Relaxed surfaces of Th3Te2In (Cmcm)

Miller indices refer to the conventional cell with roughly a = 4.5 Å, b = 37.9 Å, c = 4.4 Å. A slab's termination, or an adsorbate's site, needn't be the most stable one. Unless it was free, the lattice is the bulk crystal's, which may come from another functional.

A (010) slab (2 In, 4 Te and 6 Th atoms), relaxed in r2SCAN+rVV10 with the first 4 atoms held:
12
Lattice="4.3835 0 0 0 4.4097 0 0 0 32.0987" pbc="T T F"
In 2.192 3.307 13.734
Th 0 1.102 14.547
Th 2.192 3.307 17.003
Te 0 1.102 17.78
Te 0 3.307 7.71
Th 2.192 1.102 8.661
Th 0 3.307 11.015
In 2.192 1.102 11.868
Te 2.192 3.307 20.322
Th 0 1.102 21.073
Th 2.192 3.307 23.471
Te 0 1.102 24.388
